Relaxed crystal structures

Ti4ZnN2 (Cmcm), relaxed in r2SCAN:
{"group": "Cmcm", "cell": {"a": 3.081, "b": 10.35, "c": 10.769}, "sites": [["Ti", "4a", 0, 0, 0], ["Ti", "4c", 0, 0.4157, 0.25], ["Ti", "8f", 0, 0.2579, 0.6036], ["Zn", "4c", 0, 0.1111, 0.25], ["N", "8f", 0, 0.3663, 0.0603]]}

ZnTi5N6 (C2/m), relaxed in r2SCAN:
{"group": "C2/m", "cell": {"a": 5.201, "b": 8.994, "c": 5.201, "beta": 109.66}, "sites": [["Zn", "2a", 0, 0, 0], ["Ti", "2d", 0, 0.5, 0.5], ["Ti", "4g", 0, 0.3344, 0], ["Ti", "4h", 0, 0.162, 0.5], ["N", "4i", 0.2531, 0, 0.7505], ["N", "8j", 0.2461, 0.3311, 0.744]]}

MgTi4N5 (C2/m), relaxed in r2SCAN:
{"group": "C2/m", "cell": {"a": 9.964, "b": 2.992, "c": 7.347, "beta": 119.58}, "sites": [["Mg", "2a", 0, 0, 0], ["Ti", "4i", 0.2014, 0, 0.8004], ["Ti", "4i", 0.4023, 0, 0.6012], ["N", "2c", 0, 0, 0.5], ["N", "4i", 0.2013, 0, 0.3036], ["N", "4i", 0.3957, 0, 0.1017]]}

Ti4ZnN2 (P63/mmc), relaxed in r2SCAN:
{"group": "P6_3/mmc", "cell": {"a": 2.998, "c": 22.941}, "sites": [["Zn", "2c", "1/3", "2/3", 0.25], ["Ti", "4f", "1/3", "2/3", 0.054], ["Ti", "4e", 0, 0, 0.1533], ["N", "4f", "1/3", "2/3", 0.6052]]}
